Relaxed crystal structures

Mn2TeO6 (P21212), relaxed in r2SCAN+U:
{"group": "P2_12_12", "cell": {"a": 4.991, "b": 4.604, "c": 8.542}, "sites": [["Te", "2a", 0, 0, 0.7591], ["Mn", "2a", 0, 0, 0.1029], ["Mn", "2b", 0, 0.5, 0.4348], ["O", "4c", 0.3158, 0.2429, 0.7397], ["O", "4c", 0.8462, 0.2189, 0.9252], ["O", "4c", 0.8215, 0.2183, 0.5938]]}
